Relaxed point defects in Ga4Mg5Li2Te12 (I-4)

Each is one defect in a periodic cell, named by the atoms that it adds and removes. Nearby atoms may have rearranged, and its site needn't be the most stable one. Unless it was free, the lattice is the bulk crystal's, which may come from another functional.

Te in place of one Li atom (Ga16Li7Mg20Te49, charge -1), loosely relaxed in r2SCAN:
92
Lattice="-12.5994 0 0 -6.2997 -12.5994 0 3.1499 3.1499 18.5874" pbc="T T T"
Ga -12.576 -12.544 0.049
Ga -6.358 -6.297 0.042
Ga -0.05 -0.03 0.034
Te -11.29 -4.83 1.12
Te -1.747 -1.689 1.209
Te -11.022 -10.824 1.334
Te -14.233 -8.115 1.342
Te -4.817 -4.575 1.334
Te -17.461 -10.932 1.404
Te -7.911 -7.94 1.395
Te -7.814 -1.562 1.412
Ga -12.981 -3.404 2.624
Ga -12.552 -9.381 2.943
Mg -3.283 -6.379 2.87
Mg -9.466 -6.116 2.934
Mg -3.162 0.066 2.946
Ga -6.438 -9.486 2.984
Ga -6.304 -3.092 2.971
Mg -9.542 0.096 3.129
Te -10.784 -2.497 3.555
Te -14.271 -4.744 4.45
Te -14.002 -10.884 4.51
Te -4.855 -7.998 4.499
Te -11.07 -7.83 4.474
Te -4.785 -1.584 4.51
Te -7.806 -11.016 4.568
Te -7.721 -4.597 4.594
Te -10.968 -0.568 5.577
Mg -15.719 -9.433 6.137
Mg -9.463 -9.43 6.09
Li -6.229 -6.281 6.114
Li -12.587 -6.213 6.057
Li -6.29 0.03 6.135
Mg -3.099 -3.044 6.164
Mg -9.424 -2.882 6.195
Te -14.184 -7.719 7.719
Te -7.934 -7.727 7.717
Te -4.638 -4.765 7.749
Te -10.96 -4.713 7.689
Te -1.551 -1.296 7.662
Te -10.979 -11.075 7.759
Te -17.193 -11.026 7.881
Te -7.767 -1.435 7.915
Mg -12.612 -3.028 9.225
Mg -12.605 -9.42 9.303
Mg -6.365 -9.391 9.341
Ga -3.117 -6.258 9.284
Ga -9.468 -6.23 9.254
Ga -3.134 -0.005 9.274
Mg -6.217 -3.159 9.422
Ga -9.362 0.05 9.394
Te -10.923 -7.782 10.836
Te -1.644 -4.711 10.826
Te -4.604 -7.793 10.852
Te -7.992 -4.76 10.889
Te -10.917 -1.497 10.882
Te -4.561 -1.502 10.936
Te -1.699 1.55 10.886
Te -7.935 1.602 10.965
Mg -12.63 -6.29 12.439
Li -9.509 -9.456 12.484
Mg -6.306 -6.303 12.463
Li -3.134 -3.182 12.516
Li -9.487 -3.146 12.521
Mg -6.287 -0.004 12.507
Mg -0.019 0.014 12.477
Li -15.788 -9.419 12.555
Te -7.819 -8.003 14.055
Te -14.126 -7.933 14.134
Te -11.14 -4.652 14.103
Te -4.796 -4.656 14.116
Te -7.84 -1.658 14.129
Te -1.571 -1.634 14.114
Te -4.811 1.669 14.149
Te 1.511 1.629 14.15
Mg -9.509 -6.386 15.598
Ga -12.694 -3.174 15.646
Ga -12.635 -9.45 15.712
Ga -6.325 -9.46 15.67
Mg -3.181 -6.31 15.711
Ga -6.344 -3.184 15.672
Mg -9.47 -0.033 15.747
Mg -3.218 -0.013 15.718
Te -7.769 -4.843 17.158
Te -11.199 -1.716 17.227
Te -1.52 1.634 17.234
Te -11.176 -7.909 17.278
Te -4.879 -7.919 17.267
Te -1.509 -4.69 17.293
Te -4.922 -1.632 17.289
Te -7.77 1.598 17.31
Ga -9.576 -3.415 18.439

Te in place of one Li atom (Ga16Li7Mg20Te49, charge -3), loosely relaxed in r2SCAN:
92
Lattice="-12.5994 0 0 -6.2997 -12.5994 0 3.1499 3.1499 18.5874" pbc="T T T"
Ga -12.565 -0.044 0.013
Te -17.343 -10.89 1.264
Te -10.987 -10.915 1.326
Te -14.084 -8.015 1.265
Te -7.792 -7.972 1.255
Te -11.052 -4.576 1.28
Te -4.747 -4.577 1.306
Te -7.771 -1.688 1.303
Te -1.516 -1.718 1.327
Mg -9.407 -6.268 2.809
Mg -3.112 -6.314 2.824
Mg -9.444 -0.01 2.843
Ga -6.309 -9.469 2.885
Ga -12.549 -9.449 2.884
Ga -12.554 -3.146 2.941
Ga -6.251 -3.12 2.94
Mg -3.051 0.018 2.974
Te -14.087 -10.956 4.391
Te -11.032 -7.905 4.375
Te -4.76 -7.938 4.38
Te -14.103 -4.7 4.397
Te -7.812 -4.631 4.437
Te -11.092 -1.578 4.418
Te -7.643 -10.993 4.496
Te -4.746 -1.637 4.494
Mg -9.394 -9.46 6.025
Li -6.31 -6.352 5.96
Li -12.564 -6.297 6.006
Mg -15.732 -9.454 6.085
Mg -9.521 -3.122 6.098
Li -6.284 0.044 6.056
Mg -3.005 -3.073 6.206
Te -1.116 -1.33 7.084
Te -17.29 -11.158 7.56
Te -11.011 -10.993 7.557
Te -14.199 -7.763 7.648
Te -7.921 -7.75 7.636
Te -4.63 -4.939 7.557
Te -11.048 -4.805 7.709
Te -7.917 -1.467 7.663
Mg -6.211 -9.421 9.148
Mg -6.319 -3.288 9.102
Mg -12.822 -2.959 9.134
Mg -12.634 -9.514 9.164
Ga -9.542 -6.369 9.214
Ga -3.107 -6.299 9.233
Te -3.066 -1.661 9.2
Ga -9.514 0.033 9.19
Ga -4.002 0.722 10.169
Te -8.062 -4.845 10.732
Te -10.929 -7.968 10.792
Te -4.596 -7.787 10.793
Te -1.565 -4.863 10.812
Te -10.963 -1.541 10.756
Te -8.047 1.541 10.785
Te -1.48 1.787 10.88
Te -5.179 -2.353 11.362
Mg -6.047 0.113 12.117
Mg 0.029 0.08 12.337
Mg -12.508 -6.379 12.396
Mg -6.25 -6.185 12.361
Li -9.354 -3.056 12.412
Li -15.741 -9.412 12.468
Li -9.32 -9.38 12.511
Li -3.057 -3.383 12.579
Te -11.023 -4.631 14.032
Te -1.473 -1.631 14.015
Te -14.06 -7.946 14.12
Te -7.735 -7.849 14.104
Te -7.744 -1.502 14.077
Te 1.57 1.644 14.104
Te -4.722 1.687 14.071
Te -4.743 -4.779 14.268
Ga -12.54 -9.471 15.649
Ga -6.258 -9.432 15.605
Ga -12.555 -3.124 15.572
Ga -6.288 -3.085 15.589
Mg -3.109 0.008 15.611
Mg -9.412 -6.262 15.663
Mg -9.403 0.004 15.696
Mg -3.072 -6.367 15.792
Te -11.087 -7.915 17.237
Te -7.727 -4.627 17.211
Te -1.37 -4.643 17.228
Te -11.143 -1.602 17.224
Te -4.801 -1.584 17.209
Te -1.413 1.624 17.194
Te -4.812 -7.971 17.275
Te -7.692 1.607 17.262
Ga -9.429 -3.128 18.55
Ga -3.108 -3.119 18.535
Ga -9.378 -9.445 18.571

Te in place of one Li atom (Ga16Li7Mg20Te49, charge +2, atomic moments summing to 0.6 μB), relaxed in r2SCAN:
92
Lattice="-12.5994 0 0 -6.2997 -12.5994 0 3.1499 3.1499 18.5874" pbc="T T T"
Te -17.389 -10.916 1.321
Te -11.081 -10.894 1.288
Te -14.149 -8.025 1.32
Te -7.851 -7.978 1.252
Te -11.08 -4.639 1.255
Te -4.77 -4.602 1.319
Te -7.819 -1.723 1.265
Te -1.555 -1.722 1.283
Ga -6.277 -9.359 2.812
Mg -9.464 -6.311 2.849
Ga -12.717 -3.3 2.788
Mg -3.297 -0.13 2.772
Mg -9.347 0.055 2.781
Ga -12.607 -9.464 2.895
Mg -3.182 -6.333 2.87
Ga -6.32 -3.166 2.888
Te -8.036 -10.827 4.285
Te -10.913 -1.863 4.252
Te -11.073 -7.965 4.438
Te -7.84 -4.669 4.437
Te -14.092 -10.981 4.479
Te -4.846 -7.942 4.49
Te -14.104 -4.723 4.474
Te -4.85 -1.651 4.478
Te 0.361 0.308 5.685
Mg -15.699 -9.399 6.081
Li -12.562 -6.34 6.061
Li -6.309 -6.247 6.071
Mg -3.149 -3.152 6.058
Li -6.302 0.002 6.086
Mg -9.378 -3.235 6.245
Mg -9.533 -9.379 6.258
Te -14.197 -7.759 7.731
Te -7.912 -7.722 7.74
Te -11.004 -4.851 7.746
Te -4.65 -4.801 7.711
Te -11.014 -11.136 7.759
Te -7.902 -1.464 7.756
Te -1.649 -1.484 7.777
Te -17.125 -10.96 7.979
Mg -12.615 -9.436 9.334
Ga -9.461 -6.289 9.346
Ga -3.139 -6.284 9.29
Mg -12.566 -3.177 9.338
Mg -6.275 -3.171 9.315
Mg -6.405 -9.341 9.421
Ga -3.185 0.05 9.361
Ga -9.36 -0.098 9.454
Te -10.925 -7.832 10.886
Te -4.6 -7.804 10.876
Te -7.97 -4.761 10.878
Te -1.686 -4.758 10.865
Te -10.933 -1.56 10.923
Te -4.609 -1.547 10.879
Te -7.952 1.532 10.933
Te -1.689 1.534 10.913
Li -15.768 -9.444 12.539
Li -9.468 -9.438 12.545
Mg -12.613 -6.298 12.489
Mg -6.293 -6.291 12.5
Li -3.144 -3.161 12.535
Mg -6.266 -0.017 12.532
Mg -0.006 0 12.532
Li -9.438 -3.179 12.555
Te -14.128 -7.956 14.12
Te -7.811 -7.961 14.114
Te -11.089 -4.661 14.123
Te -4.775 -4.649 14.131
Te -7.817 -1.665 14.13
Te -1.527 -1.667 14.132
Te 1.527 1.65 14.134
Te -4.774 1.661 14.142
Ga -6.302 -9.456 15.665
Ga -12.613 -9.448 15.667
Mg -9.456 -6.32 15.686
Mg -3.148 -6.304 15.707
Ga -12.604 -3.167 15.667
Ga -6.302 -3.165 15.672
Mg -9.449 -0.016 15.707
Mg -3.15 -0.006 15.706
Te -11.176 -7.912 17.262
Te -4.872 -7.915 17.268
Te -7.737 -4.725 17.255
Te -1.437 -4.696 17.275
Te -11.168 -1.631 17.263
Te -4.878 -1.605 17.262
Te -7.738 1.602 17.272
Te -1.432 1.601 17.263
Ga -9.451 -9.453 18.523
Ga -9.473 -3.205 18.524
Ga -3.143 -3.127 18.528
Ga 3.139 3.139 18.532

Te in place of one Li atom (Ga16Li7Mg20Te49, charge -2, atomic moments summing to 0.5 μB), loosely relaxed in r2SCAN:
92
Lattice="-12.5994 0 0 -6.2997 -12.5994 0 3.1499 3.1499 18.5874" pbc="T T T"
Ga -18.881 -12.589 0.01
Te -11.048 -4.607 1.243
Te -17.36 -10.853 1.276
Te -10.99 -10.934 1.336
Te -14.084 -8.069 1.253
Te -7.82 -7.978 1.274
Te -4.765 -4.589 1.289
Te -7.773 -1.703 1.316
Te -1.517 -1.701 1.309
Mg -3.138 -6.361 2.766
Mg -9.418 -6.267 2.834
Mg -9.423 0.039 2.809
Ga -12.547 -9.469 2.898
Ga -6.326 -9.449 2.911
Ga -12.568 -3.189 2.878
Ga -6.248 -3.143 2.946
Mg -3.047 0.01 2.976
Te -14.098 -4.771 4.324
Te -11.024 -1.654 4.329
Te -14.09 -10.96 4.422
Te -11.029 -7.929 4.397
Te -4.767 -7.925 4.397
Te -7.631 -11.015 4.511
Te -7.783 -4.663 4.456
Te -4.722 -1.661 4.496
Mg -9.378 -9.482 6.033
Li -12.56 -6.304 6.001
Li -6.286 -6.346 6.024
Li -6.296 -0.018 6.032
Mg -15.753 -9.448 6.098
Mg -9.476 -3.141 6.098
Mg -2.949 -3.132 6.132
Te -0.74 -1.539 6.742
Te -17.297 -11.15 7.602
Te -11.098 -10.971 7.556
Te -4.667 -4.858 7.624
Te -7.883 -7.804 7.674
Te -14.233 -7.723 7.651
Te -10.967 -4.865 7.701
Te -7.914 -1.469 7.687
Te -2.635 -1.637 8.786
Mg -12.663 -3.024 9.087
Mg -6.204 -9.454 9.217
Mg -12.631 -9.399 9.191
Ga -9.441 -6.355 9.234
Ga -3.135 -6.259 9.246
Mg -6.278 -3.166 9.236
Ga -9.475 0.064 9.2
Ga -3.704 0.559 9.856
Te -10.902 -7.896 10.817
Te -4.591 -7.792 10.815
Te -7.99 -4.792 10.786
Te -1.585 -4.807 10.81
Te -10.94 -1.51 10.752
Te -8.01 1.596 10.792
Te -1.506 1.791 11.001
Te -4.988 -1.697 11.19
Mg -12.563 -6.353 12.408
Mg -6.288 -6.272 12.396
Li -3.118 -3.198 12.443
Li -9.463 -3.132 12.405
Mg 0.053 0.047 12.396
Li -15.757 -9.417 12.478
Li -9.413 -9.367 12.569
Mg -6.519 0.06 12.551
Te -1.484 -1.634 14.036
Te -14.096 -7.944 14.116
Te -7.775 -7.879 14.137
Te -11.072 -4.66 14.071
Te -4.768 -4.663 14.108
Te 1.575 1.645 14.135
Te -4.81 1.66 14.08
Te -7.947 -1.654 14.198
Ga -6.272 -9.44 15.634
Ga -12.594 -3.141 15.602
Ga -6.3 -3.143 15.625
Mg -3.137 0.002 15.609
Ga -12.576 -9.441 15.667
Mg -9.443 -6.273 15.69
Mg -3.149 -6.303 15.686
Mg -9.478 0.024 15.806
Te -7.714 -4.697 17.24
Te -1.435 -4.668 17.215
Te -4.834 -1.598 17.201
Te -1.429 1.603 17.197
Te -11.104 -7.928 17.262
Te -4.833 -7.924 17.251
Te -11.186 -1.648 17.281
Te -7.71 1.635 17.289
Ga -3.143 -3.132 18.542
Ga -9.429 -3.177 18.55
Ga -3.082 3.135 18.584

Te in place of one Mg atom (Ga16Li8Mg19Te49, charge +1, atomic moments summing to 0.6 μB), relaxed in r2SCAN:
92
Lattice="-12.5994 0 0 -6.2997 -12.5994 0 3.1499 3.1499 18.5874" pbc="T T T"
Ga -6.313 -12.567 0.046
Ga -12.575 -6.342 0.029
Ga -6.313 -6.283 0.012
Ga -12.68 -12.582 0.071
Te -17.366 -10.878 1.348
Te -11.074 -10.914 1.329
Te -14.131 -8.02 1.335
Te -7.841 -7.999 1.327
Te -11.046 -4.608 1.307
Te -4.774 -4.576 1.312
Te -7.862 -1.74 1.328
Te -1.562 -1.691 1.31
Ga -12.611 -9.46 2.944
Ga -6.298 -9.428 2.942
Mg -9.447 -6.304 2.908
Mg -3.159 -6.301 2.875
Ga -12.605 -3.159 2.897
Ga -6.298 -3.158 2.939
Mg -9.461 -0.002 2.902
Mg -3.15 0 2.925
Te -14.095 -4.677 4.442
Te -14.101 -10.982 4.485
Te -7.8 -10.955 4.478
Te -11.098 -7.943 4.472
Te -4.794 -7.916 4.48
Te -7.798 -4.673 4.481
Te -11.121 -1.64 4.452
Te -4.802 -1.638 4.481
Mg -15.753 -9.449 6.126
Mg -9.45 -9.448 6.138
Li -12.606 -6.307 6.064
Li -6.297 -6.3 6.094
Mg -3.14 -3.162 6.114
Mg -9.462 -3.148 6.109
Li -6.295 -0.008 6.088
Li -0.01 -0.009 6.072
Te -17.295 -11.134 7.713
Te -10.982 -11.135 7.734
Te -14.213 -7.776 7.724
Te -7.916 -7.77 7.737
Te -10.989 -4.833 7.707
Te -4.671 -4.831 7.73
Te -7.915 -1.482 7.712
Te -1.62 -1.48 7.727
Mg -12.601 -9.454 9.294
Mg -6.302 -9.459 9.297
Ga -9.455 -6.287 9.282
Ga -3.145 -6.311 9.29
Mg -12.597 -3.161 9.286
Mg -6.301 -3.158 9.289
Ga -9.453 -0.008 9.261
Ga -3.149 -0.008 9.29
Te -10.923 -7.821 10.849
Te -10.896 -1.55 10.841
Te -8.002 1.528 10.845
Te -4.618 -7.842 10.863
Te -7.983 -4.767 10.863
Te -1.674 -4.778 10.862
Te -4.623 -1.534 10.872
Te -1.676 1.507 10.88
Mg -6.302 -6.306 12.446
Mg -6.375 -0.055 12.426
Mg 0.051 -0.011 12.434
Li -15.76 -9.466 12.509
Li -9.423 -9.416 12.454
Mg -12.602 -6.312 12.466
Li -9.443 -3.153 12.515
Li -3.197 -3.202 12.476
Te -1.307 -1.904 14.009
Te -5.055 1.917 13.957
Te -7.797 -7.981 14.114
Te -14.21 -7.876 14.125
Te -11.019 -4.726 14.125
Te -4.817 -4.64 14.12
Te 1.529 1.621 14.145
Te -7.835 -1.656 14.154
Te -2.835 0.374 15.242
Ga -6.202 -9.38 15.648
Ga -12.757 -9.336 15.738
Mg -9.403 -6.346 15.715
Mg -3.19 -6.23 15.722
Ga -6.331 -3.179 15.688
Mg -9.447 -0.015 15.745
Ga -12.486 -3.286 15.751
Te -11.166 -7.9 17.277
Te -4.852 -7.867 17.308
Te -7.729 -4.729 17.298
Te -1.455 -4.702 17.312
Te -11.133 -1.658 17.304
Te -4.903 -1.617 17.276
Te -7.774 1.638 17.308
Te -1.351 1.685 17.327

Te in place of one Ga atom (Ga15Li8Mg20Te49, charge +3), relaxed in r2SCAN:
92
Lattice="-12.5994 0 0 -6.2997 -12.5994 0 3.1499 3.1499 18.5874" pbc="T T T"
Ga -12.593 -6.1 0.139
Ga -6.304 -0.193 0.132
Te -16.737 -10.965 0.841
Te -8.504 -7.904 0.796
Te -14.069 -7.981 1.248
Te -11.127 -10.92 1.258
Te -4.951 -4.774 1.317
Te -1.363 -1.526 1.317
Te -11.054 -4.418 1.385
Te -7.848 -1.873 1.377
Te -6.296 -9.456 2.785
Mg -3.127 -6.296 2.789
Mg -3.177 -0.01 2.804
Ga -12.601 -9.45 2.916
Mg -9.576 -6.215 2.898
Mg -9.33 -0.083 2.899
Ga -6.3 -3.253 2.989
Ga -12.609 -3.043 2.992
Te -14.139 -4.643 4.409
Te -4.771 -1.661 4.416
Te -14.07 -10.983 4.456
Te -11.135 -7.916 4.455
Te -7.823 -4.751 4.51
Te -11.062 -1.566 4.511
Te -7.845 -10.972 4.556
Te -4.729 -7.949 4.552
Li -12.657 -6.272 6.065
Mg -3.149 -3.149 6.142
Li -6.267 -0.043 6.061
Mg -15.671 -9.582 6.243
Mg -9.516 -9.324 6.214
Li -6.332 -6.292 6.164
Mg -9.444 -3.16 6.16
Li 0.074 -0.006 6.16
Te -10.979 -11.135 7.697
Te -14.242 -7.752 7.735
Te -11.007 -4.84 7.703
Te -4.652 -4.846 7.743
Te -7.892 -1.48 7.724
Te -1.622 -1.444 7.707
Te -17.287 -11.145 7.808
Te -7.899 -7.765 7.778
Mg -12.595 -9.442 9.287
Ga -9.471 -6.277 9.297
Mg -6.302 -3.174 9.302
Mg -12.601 -3.145 9.278
Ga -9.423 -0.048 9.324
Ga -3.147 0.02 9.295
Mg -6.296 -9.444 9.366
Ga -3.153 -6.303 9.361
Te -4.595 -1.55 10.833
Te -7.979 1.539 10.847
Te -10.907 -7.827 10.859
Te -4.661 -7.798 10.939
Te -8.015 -4.759 10.874
Te -1.62 -4.784 10.894
Te -10.912 -1.571 10.88
Te -1.7 1.541 10.895
Mg -6.278 -0.002 12.389
Mg 0.004 -0.01 12.427
Li -15.763 -9.458 12.481
Li -9.361 -9.316 12.532
Mg -12.501 -6.284 12.518
Mg -6.408 -6.296 12.527
Li -3.111 -3.149 12.468
Li -9.548 -3.27 12.551
Te -7.862 -1.673 14.001
Te -4.73 1.69 14.006
Te -14.111 -7.959 14.072
Te -4.783 -4.626 14.068
Te -1.461 -1.691 14.104
Te 1.462 1.69 14.097
Te -7.875 -7.864 14.396
Te -11.023 -4.734 14.408
Ga -12.714 -9.618 15.509
Ga -6.17 -2.959 15.501
Mg -3.152 -6.299 15.609
Mg -9.553 -0.066 15.571
Mg -3.034 0.083 15.567
Ga -6.276 -9.465 15.749
Ga -12.625 -3.134 15.759
Mg -9.457 -6.314 16.109
Te -4.888 -1.361 17.103
Te -7.713 1.392 17.109
Te -4.698 -7.966 17.269
Te -1.61 -4.635 17.275
Te -11.18 -1.554 17.328
Te -1.408 1.558 17.331
Te -11.352 -8.186 17.414
Te -7.545 -4.404 17.398
Ga -3.411 -3.073 18.386
Ga -9.201 3.088 18.405

Li in place of one Te atom (Ga16Li9Mg20Te47, charge +1), relaxed in r2SCAN:
92
Lattice="-12.5994 0 0 -6.2997 -12.5994 0 3.1499 3.1499 18.5874" pbc="T T T"
Ga -6.338 -6.308 0.013
Ga -6.269 -0.03 0.045
Li -15.841 -9.471 0.237
Ga -6.407 -12.006 0.442
Te -7.878 -8.037 1.223
Te -4.743 -4.659 1.329
Te -11.042 -4.561 1.313
Te -7.816 -1.808 1.276
Te -1.496 -1.571 1.314
Te -11.054 -10.931 1.361
Te -14.012 -7.893 1.478
Ga -6.405 -9.992 2.373
Mg -9.457 -6.356 2.856
Ga -6.298 -3.271 2.919
Ga -12.628 -3.131 2.881
Ga -12.513 -9.491 2.987
Mg -3.222 -6.345 2.993
Mg -3.254 -0.132 2.957
Mg -8.942 -0.482 3.371
Te -4.882 -8.332 4.069
Te -7.834 -11.078 4.363
Te -11.055 -7.95 4.515
Te -7.813 -4.761 4.47
Te -14.13 -4.635 4.466
Te -11.121 -1.671 4.521
Te -4.901 -1.72 4.518
Te -14.041 -10.949 4.562
Li -6.229 -6.545 5.881
Mg -15.895 -9.473 6.06
Mg -9.36 -9.494 6.093
Li -12.651 -6.319 6.055
Li -0.062 -0.009 6.086
Mg -9.473 -3.256 6.162
Mg -3.179 -3.17 6.172
Li -6.264 -0.015 6.174
Te -17.341 -11.151 7.734
Te -10.931 -11.121 7.728
Te -14.309 -7.81 7.654
Te -7.892 -7.792 7.725
Te -11.038 -4.886 7.742
Te -4.749 -4.913 7.657
Te -7.96 -1.498 7.707
Te -1.653 -1.487 7.764
Mg -12.634 -9.454 9.227
Mg -6.334 -9.477 9.339
Ga -9.465 -6.333 9.287
Ga -3.198 -6.329 9.257
Mg -12.614 -3.159 9.314
Mg -6.319 -3.191 9.262
Ga -9.479 -0.009 9.289
Ga -3.166 -0.006 9.344
Te -10.955 -7.864 10.838
Te -1.73 -4.786 10.829
Te -7.99 1.531 10.828
Te -4.635 -7.848 10.872
Te -8.022 -4.767 10.852
Te -10.93 -1.534 10.876
Te -4.689 -1.533 10.869
Te -1.707 1.519 10.933
Mg -12.622 -6.293 12.422
Mg -6.339 -6.305 12.434
Li -15.75 -9.467 12.512
Li -3.15 -3.122 12.478
Mg -6.356 0.015 12.506
Mg 0.036 0.02 12.513
Li -9.525 -9.462 12.555
Li -9.4 -3.065 12.559
Te -4.866 -4.569 14.047
Te -7.824 -7.966 14.111
Te -14.146 -7.903 14.111
Te -11.082 -4.631 14.078
Te -1.514 -1.641 14.132
Te -4.887 1.685 14.212
Te 1.548 1.664 14.203
Te -7.897 -1.496 14.285
Mg -3.292 -6.287 15.596
Mg -9.41 -6.244 15.637
Ga -12.545 -3.119 15.642
Ga -12.709 -9.385 15.744
Ga -6.287 -9.417 15.704
Ga -6.334 -3.101 15.667
Mg -3.168 0.025 15.698
Mg -9.429 0.215 15.978
Te -11.068 -7.906 17.247
Te -1.545 -4.676 17.156
Te -4.996 -7.736 17.28
Te -7.761 -4.668 17.259
Te -11.19 -1.595 17.33
Te -4.85 -1.605 17.268
Te -1.444 1.612 17.279
Te -7.876 2.047 17.581
Ga -9.406 -3.091 18.544

Li in place of one Te atom (Ga16Li9Mg20Te47, charge +3), relaxed in r2SCAN:
92
Lattice="-12.5994 0 0 -6.2997 -12.5994 0 3.1499 3.1499 18.5874" pbc="T T T"
Ga -6.346 -6.267 0.01
Ga -6.269 -0.051 0.03
Li -15.681 -9.399 0.061
Te -11.083 -10.871 1.3
Te -7.886 -8.017 1.32
Te -11.045 -4.568 1.279
Te -4.746 -4.62 1.282
Te -7.815 -1.794 1.272
Te -1.637 -1.786 1.385
Te -14.027 -7.866 1.509
Mg -9.512 -6.253 2.907
Ga -12.561 -3.194 2.918
Ga -6.259 -3.21 2.905
Mg -3.198 0.058 2.89
Ga -12.516 -9.469 3.005
Mg -3.134 -6.158 2.964
Ga -6.688 -8.927 3.388
Mg -8.852 -0.511 3.436
Te -4.836 -1.614 4.446
Te -7.783 -10.948 4.512
Te -11.041 -7.942 4.523
Te -7.817 -4.657 4.459
Te -14.073 -4.598 4.537
Te -11.125 -1.616 4.478
Te -14.089 -10.882 4.562
Te -4.729 -7.849 4.567
Li -12.616 -6.331 6.082
Li -6.284 0.017 6.144
Li 0.025 0.003 6.146
Li -6.347 -6.228 6.161
Mg -9.516 -3.197 6.181
Mg -3.182 -3.09 6.17
Mg -15.794 -9.477 6.299
Mg -9.469 -9.467 6.263
Te -14.234 -7.746 7.747
Te -11.034 -4.874 7.735
Te -4.692 -4.802 7.733
Te -7.959 -1.47 7.689
Te -1.633 -1.434 7.735
Te -17.339 -11.151 7.798
Te -11.008 -11.148 7.786
Te -7.906 -7.766 7.762
Mg -12.636 -9.445 9.319
Ga -9.475 -6.305 9.305
Ga -3.171 -6.275 9.308
Mg -12.63 -3.153 9.285
Mg -6.332 -3.139 9.283
Ga -9.468 -0.033 9.315
Ga -3.161 -0.01 9.343
Mg -6.338 -9.452 9.369
Te -8.019 -4.751 10.843
Te -10.931 -7.849 10.864
Te -4.622 -7.826 10.868
Te -1.706 -4.749 10.869
Te -10.933 -1.571 10.865
Te -4.637 -1.563 10.866
Te -8.009 1.511 10.861
Te -1.714 1.519 10.918
Mg -12.621 -6.308 12.411
Mg -6.338 -6.296 12.402
Mg -6.328 -0.033 12.428
Mg -0.008 -0.035 12.449
Li -15.803 -9.501 12.472
Li -9.518 -9.48 12.509
Li -9.487 -3.182 12.503
Li -3.176 -3.161 12.511
Te -14.15 -7.99 14.056
Te -7.858 -7.962 14.061
Te -11.104 -4.699 14.117
Te -4.825 -4.672 14.087
Te -7.826 -1.703 14.092
Te -1.522 -1.685 14.123
Te -4.818 1.597 14.122
Te 1.495 1.621 14.135
Ga -12.674 -9.5 15.572
Ga -6.403 -9.489 15.587
Mg -3.228 -6.382 15.576
Ga -12.587 -3.176 15.623
Ga -6.311 -3.178 15.641
Mg -9.483 -0.115 15.638
Mg -9.425 -6.299 15.659
Mg -3.159 -0.041 15.684
Te -11.117 -8.028 17.186
Te -4.916 -7.951 17.249
Te -1.601 -4.694 17.172
Te -7.725 -4.724 17.27
Te -11.185 -1.668 17.28
Te -4.889 -1.625 17.257
Te -7.737 1.538 17.277
Te -1.454 1.58 17.26
Ga 2.734 2.659 18.131
Ga -9.4 -3.139 18.53

Li in place of one Te atom (Ga16Li9Mg20Te47, charge -1), relaxed in r2SCAN:
92
Lattice="-12.5994 0 0 -6.2997 -12.5994 0 3.1499 3.1499 18.5874" pbc="T T T"
Ga -12.614 -6.278 0.007
Ga -6.417 -6.262 0.093
Ga -6.36 -0.038 0.081
Li -16.2 -9.649 0.443
Ga -12.068 -0.08 0.42
Te -11.117 -10.912 1.337
Te -1.495 -1.782 1.278
Te -7.726 -8.043 1.41
Te -14.182 -7.901 1.445
Te -11.1 -4.655 1.414
Te -4.826 -4.543 1.351
Te -7.968 -1.658 1.357
Mg -10.043 0.184 2.496
Ga -5.648 -9.59 2.644
Ga -12.682 -9.524 2.944
Mg -9.44 -6.417 2.904
Ga -6.385 -3.089 2.934
Mg -3.038 -0.02 2.85
Mg -3.256 -6.196 3.049
Ga -12.688 -3.169 2.958
Te -14.402 -11.027 4.253
Te -7.648 -10.917 4.261
Te -11.156 -1.575 4.407
Te -4.827 -1.572 4.449
Te -11.155 -8.033 4.503
Te -7.865 -4.644 4.472
Te -4.839 -7.789 4.615
Te -14.11 -4.659 4.584
Mg -9.336 -9.563 5.979
Li -6.436 0.071 5.965
Li -0.077 0.05 6.013
Mg -15.766 -9.372 6.076
Li -12.59 -6.336 6.112
Li -6.356 -6.206 6.14
Mg -9.493 -3.074 6.066
Mg -3.21 -3.1 6.127
Te -17.284 -11.111 7.692
Te -10.977 -11.124 7.664
Te -7.955 -7.795 7.688
Te -10.984 -4.796 7.713
Te -7.936 -1.454 7.727
Te -1.627 -1.458 7.729
Te -14.203 -7.791 7.771
Te -4.694 -4.789 7.777
Mg -12.567 -9.477 9.3
Mg -6.31 -9.447 9.257
Ga -9.467 -6.315 9.26
Ga -3.165 -6.308 9.304
Mg -12.621 -3.149 9.296
Mg -6.331 -3.129 9.324
Ga -9.478 0.023 9.281
Ga -3.176 0.008 9.272
Te -1.687 1.539 10.845
Te -10.909 -7.84 10.875
Te -4.657 -7.834 10.868
Te -7.997 -4.8 10.858
Te -1.683 -4.782 10.882
Te -10.948 -1.515 10.865
Te -4.623 -1.525 10.872
Te -7.982 1.527 10.867
Li -15.785 -9.47 12.514
Li -9.361 -9.393 12.543
Mg -12.631 -6.354 12.483
Mg -6.332 -6.314 12.511
Li -9.495 -3.188 12.477
Li -3.173 -3.174 12.536
Mg -6.3 -0.001 12.484
Mg -0.037 0.006 12.49
Te -14.146 -7.994 14.137
Te -11.097 -4.701 14.128
Te -7.822 -1.723 14.06
Te -1.526 -1.679 14.145
Te 1.485 1.64 14.148
Te -4.733 1.67 14.066
Te -4.796 -4.684 14.161
Te -7.746 -7.958 14.264
Mg -9.455 -0.055 15.634
Ga -12.663 -9.586 15.651
Ga -12.586 -3.188 15.681
Ga -6.318 -3.157 15.694
Mg -3.166 0.005 15.717
Mg -3.239 -6.411 15.75
Mg -9.466 -6.316 15.754
Ga -6.173 -9.438 15.858
Te -1.583 -4.654 17.236
Te -7.675 1.389 17.166
Te -11.236 -7.971 17.275
Te -7.77 -4.693 17.307
Te -11.181 -1.628 17.26
Te -4.903 -1.585 17.275
Te -1.487 1.62 17.314
Te -4.604 -8.077 17.497
